Monoclinic PbCl2Br2 from first principles

This crystal was derived from SnCl2Br2 (C2/c; itself a constructed crystal) by replacing Sn by Pb.

How was it computed?
VASP relaxed the cell in HSE06+D3, with PBE PAW potentials (Cl, Br, Pb_d), a 500 eV cutoff, Gaussian smearing of 0.02 eV, 25% exact exchange screened at 0.2 1/Å, and energies, forces and stresses corrected to twice the k-points along each axis by r2SCAN's change. A copy was also relaxed with r2SCAN+D3(BJ) (VASP).

Computing times, on virtual CPUs of a shared Intel Xeon server
Method | k-points | One run
HSE06+D3 (VASP) | 3×3×2 | 5.5 min on 16 CPUs
r2SCAN+D3(BJ) (VASP) | 5×5×3 | 4.7 min on 4 CPUs
TASK (VASP) | 5×5×3 | 3.8 min on 4 CPUs
sX-LDA (VASP) | 3×3×2 | 5.4 min on 16 CPUs
One run is the wall time to compute the 10-atom cell from scratch, at fixed geometry with those k-points, plus any analysis of its bands, orbitals and charges, which differs between methods. Semilocal runs correct the energies, forces and stresses of HSE06+D3 (VASP) and sX-LDA (VASP) for a coarse k-mesh, and a single run's time leaves them out.

Spin-orbit coupling is left out of the properties listed below, though the crystal holds Pb. The formation energy's elemental references include the Br2 molecule. HSE06+D3 (VASP): In tests on layered crystals, this functional mostly had a layer's own lattice within 1%, but put the layers 2 to 3% too far apart. The HSE06+D3 k-mesh is coarse, which can put its gap about 0.05 eV off.

Where are the atoms?
data_PbCl2Br2
_symmetry_space_group_name_H-M 'C2/c'
_symmetry_Int_Tables_number 15
_cell_length_a 12.757
_cell_length_b 5.752
_cell_length_c 11.421
_cell_angle_alpha 90
_cell_angle_beta 116.56
_cell_angle_gamma 90
loop_
_atom_site_label
_atom_site_fract_x
_atom_site_fract_y
_atom_site_fract_z
Cl1 0.3794 0.0281 0.3085
Br1 0.1314 0.0161 0.4445
Pb1 0 0.2262 0.75

What does the calculation predict?
Band gap (eV): HSE06+D3 gives 2.88, r2SCAN+D3(BJ) gives 1.64
Formation energy (eV/atom): r2SCAN+D3(BJ) gives −0.785
Volume per atom (Å³): HSE06+D3 gives 37.48, r2SCAN+D3(BJ) gives 33.05

In HSE06+D3 the gap is direct; the valence edge is mainly Br p and Cl p; the conduction edge is mainly Br p, Pb s and Cl p. GLLB-SC in the program GPAW has no result, as it didn't converge within the allowed steps.

What is known of its stability?
At 0 K, the machine-learned potential PET-OMat-S+D3(BJ) finds no imaginary vibration in a supercell of 40 atoms.